Relaxed structures from a DFT study of a free-standing (110) film of 10 cation layers cut from rock salt (Fm-3m) MgO; 2×2 cell, with 2 HCl taken up on each face per 50 Å² cell

They can include metastable forms, forms that only their symmetry keeps from distorting, and reference structures, such as a clean host or a free molecule. Many lattices were held, and may come from another functional. Learned potentials proposed many of the starting structures, and made any amorphous part.

A film (4 Cl, 4 H, 40 Mg and 40 O atoms), relaxed in r2SCAN+rVV10:
88
Lattice="5.9211 0 0 0 8.3737 0 0 0 31.1" pbc="T T F"
Cl 0.006 2.077 6.989
Cl 5.916 6.264 6.989
H 4.899 4.179 8.049
H 1.023 8.365 8.049
Mg 4.503 1.925 8.918
Mg 1.422 2.244 8.919
O 4.477 4.171 8.923
Mg 1.419 6.112 8.918
Mg 4.501 6.431 8.919
O 1.446 8.358 8.922
O 1.499 4.178 9.054
O 4.424 8.365 9.054
O 2.961 2.083 10.293
Mg 2.965 4.177 10.328
O 2.962 6.27 10.294
Mg 2.958 8.364 10.328
O 0.002 2.083 10.383
Mg 0.031 4.177 10.386
O 0 6.27 10.382
Mg 5.892 8.364 10.386
Mg 1.484 2.088 11.849
Mg 4.439 2.08 11.849
O 4.437 4.177 11.825
Mg 1.483 6.267 11.848
Mg 4.439 6.275 11.849
O 1.486 8.364 11.825
O 1.488 4.177 11.892
O 4.435 8.364 11.892
O 0.001 2.084 13.331
O 2.962 2.084 13.315
Mg 0.004 4.178 13.333
Mg 2.96 4.177 13.326
O 0.001 6.271 13.328
O 2.962 6.271 13.319
Mg 2.963 8.365 13.326
Mg 5.919 8.364 13.333
Mg 1.481 2.086 14.807
Mg 4.442 2.083 14.809
O 1.482 4.178 14.818
O 4.441 4.178 14.807
Mg 1.48 6.27 14.807
Mg 4.443 6.273 14.809
O 1.482 8.365 14.804
O 4.441 8.365 14.821
O 0 2.084 16.295
O 2.962 2.084 16.278
Mg 0.002 4.18 16.292
Mg 2.961 4.176 16.291
O 0 6.271 16.281
O 2.962 6.271 16.293
Mg 0.001 8.363 16.292
Mg 2.962 8.366 16.291
Mg 1.484 2.085 17.767
Mg 4.44 2.084 17.773
O 1.482 4.178 17.772
O 4.442 4.178 17.781
Mg 1.478 6.271 17.767
Mg 4.443 6.272 17.773
O 1.481 8.364 17.769
O 4.442 8.364 17.784
O 2.968 2.084 19.207
O 5.916 6.271 19.208
O 5.917 2.084 19.275
Mg 2.964 4.173 19.251
Mg 5.92 4.182 19.251
O 2.967 6.271 19.274
Mg 2.964 8.369 19.251
Mg 5.919 8.36 19.251
Mg 1.512 2.084 20.714
O 1.482 4.177 20.717
Mg 1.45 6.271 20.714
O 1.48 8.364 20.717
Mg 4.446 2.083 20.771
O 4.442 4.177 20.806
Mg 4.438 6.27 20.771
O 4.442 8.364 20.807
O 2.979 2.082 22.046
O 5.904 6.269 22.046
Mg 2.9 0.148 22.182
O 0.036 2.088 22.177
Mg 2.902 4.016 22.181
Mg 0.063 4.335 22.182
O 2.926 6.274 22.177
Mg 0.06 8.203 22.181
H 0.46 2.08 23.05
H 2.504 6.267 23.05
Cl 1.487 4.179 24.111
Cl 1.477 8.366 24.11

A film (4 Cl, 4 H, 40 Mg and 40 O atoms), relaxed in r2SCAN+rVV10:
88
Lattice="5.9211 0 0 0 8.3737 0 0 0 31.1" pbc="T T F"
Cl 2.839 1.989 6.987
Cl 5.798 6.177 6.987
H 1.696 0.092 8.008
H 4.657 4.279 8.008
Mg 4.347 1.957 8.907
Mg 1.529 2.3 8.938
O 4.46 4.101 8.939
Mg 1.386 6.144 8.907
Mg 4.489 6.487 8.939
O 1.5 8.287 8.939
O 4.439 0.031 9.06
O 1.478 4.218 9.06
O 0.009 2.095 10.304
O 2.969 6.282 10.304
Mg 2.977 0.001 10.37
Mg 5.91 0.028 10.351
O 2.95 2.105 10.381
Mg 0.017 4.188 10.369
Mg 2.95 4.215 10.351
O 5.911 6.292 10.381
O 1.48 0.005 11.827
Mg 4.437 2.097 11.849
O 4.441 4.191 11.828
Mg 1.476 6.284 11.849
O 4.44 0.01 11.895
Mg 1.484 2.105 11.855
O 1.479 4.196 11.894
Mg 4.445 6.292 11.855
Mg 2.963 0.008 13.333
Mg 5.919 0.005 13.33
O 0 2.1 13.32
O 2.96 2.1 13.332
Mg 0.002 4.195 13.333
Mg 2.958 4.192 13.33
O 2.961 6.287 13.32
O 5.92 6.287 13.332
O 1.48 0.006 14.807
O 4.441 0.007 14.824
Mg 1.481 2.101 14.811
Mg 4.44 2.098 14.811
O 1.48 4.193 14.821
O 4.441 4.193 14.809
Mg 1.479 6.285 14.81
Mg 4.442 6.288 14.812
Mg 0 0.004 16.294
Mg 2.96 0.008 16.294
O 2.961 2.1 16.284
O 5.92 2.1 16.295
Mg 0.001 4.195 16.294
Mg 2.959 4.191 16.294
O 2.961 6.287 16.295
O 5.92 6.287 16.284
O 1.48 0.006 17.771
O 4.441 0.006 17.786
Mg 1.483 2.1 17.769
Mg 4.439 2.099 17.776
O 1.48 4.193 17.774
O 4.441 4.193 17.783
Mg 1.477 6.286 17.769
Mg 4.443 6.287 17.776
O 2.967 2.1 19.21
O 5.915 6.287 19.21
Mg 2.963 0.011 19.253
Mg 5.919 0.002 19.253
O 5.916 2.1 19.276
Mg 2.963 4.189 19.253
Mg 5.919 4.197 19.253
O 2.966 6.287 19.276
O 1.481 0.007 20.719
Mg 1.511 2.1 20.716
O 1.48 4.194 20.72
Mg 1.45 6.287 20.716
O 4.441 0.007 20.809
Mg 4.445 2.1 20.773
O 4.441 4.194 20.808
Mg 4.437 6.287 20.773
O 2.978 2.1 22.048
O 5.904 6.287 22.048
Mg 2.9 0.166 22.184
O 0.035 2.101 22.179
Mg 2.9 4.034 22.184
Mg 0.061 4.353 22.184
O 2.926 6.287 22.179
Mg 0.061 8.221 22.184
H 0.459 2.101 23.053
H 2.503 6.288 23.052
Cl 1.481 0.007 24.113
Cl 1.481 4.194 24.113

A film (4 Cl, 4 H, 40 Mg and 40 O atoms), relaxed in r2SCAN+rVV10:
88
Lattice="5.9211 0 0 0 8.3737 0 0 0 31.1" pbc="T T F"
Cl 5.799 1.983 6.987
Cl 2.845 6.174 6.986
H 4.661 0.088 8.009
H 1.7 4.274 8.007
Mg 1.389 1.953 8.906
Mg 4.492 2.296 8.938
O 1.503 4.097 8.938
Mg 4.352 6.139 8.907
Mg 1.534 6.483 8.937
O 4.464 8.284 8.94
O 1.482 0.027 9.059
O 4.442 4.214 9.06
O 2.972 2.091 10.302
O 0.013 6.278 10.302
Mg 2.953 0.024 10.351
O 5.914 2.102 10.381
Mg 2.981 4.184 10.369
Mg 5.914 4.21 10.351
O 2.954 6.288 10.381
Mg 0.02 8.37 10.369
O 4.444 0.001 11.826
Mg 1.479 2.093 11.848
O 1.483 4.188 11.826
Mg 4.44 6.28 11.848
O 1.483 0.006 11.894
Mg 4.448 2.101 11.854
O 4.443 4.193 11.894
Mg 1.487 6.288 11.854
Mg 0.005 0.004 13.332
Mg 2.961 0.002 13.329
O 0.002 2.097 13.333
O 2.963 2.097 13.316
Mg 0 4.189 13.329
Mg 2.965 4.191 13.332
O 0.003 6.284 13.316
O 2.963 6.284 13.333
O 1.483 0.003 14.822
O 4.443 0.003 14.805
Mg 1.482 2.095 14.808
Mg 4.443 2.098 14.809
O 1.482 4.19 14.805
O 4.443 4.19 14.822
Mg 1.483 6.285 14.809
Mg 4.443 6.282 14.808
Mg 0.002 0.002 16.291
Mg 2.962 0.004 16.292
O 0.002 2.096 16.296
O 2.962 2.096 16.278
Mg 0.002 4.191 16.292
Mg 2.962 4.189 16.291
O 0.002 6.283 16.278
O 2.962 6.283 16.296
O 1.481 0.003 17.785
O 4.442 0.003 17.767
Mg 1.484 2.097 17.771
Mg 4.44 2.095 17.768
O 1.482 4.19 17.767
O 4.442 4.19 17.785
Mg 1.479 6.282 17.768
Mg 4.444 6.284 17.771
O 2.962 2.094 19.206
Mg 2.957 4.185 19.246
O 0.001 6.281 19.206
Mg 5.918 8.372 19.247
Mg 2.965 0.007 19.253
O 0.001 2.099 19.274
Mg 0.005 4.194 19.253
O 2.961 6.286 19.274
Mg 1.491 2.077 20.749
Mg 4.424 2.103 20.731
O 1.491 4.186 20.719
Mg 1.464 6.29 20.731
Mg 4.452 6.264 20.749
O 4.452 8.372 20.719
O 1.471 0.01 20.798
O 4.432 4.196 20.798
O 2.963 2.073 22.04
O 0.002 6.259 22.041
Mg 3.055 0.147 22.193
O 5.901 2.193 22.161
Mg 2.913 3.99 22.162
Mg 0.094 4.334 22.194
O 2.941 6.38 22.161
Mg 5.873 8.177 22.163
H 5.703 2.013 23.091
H 2.744 6.2 23.092
Cl 4.564 0.121 24.114
Cl 1.606 4.307 24.113
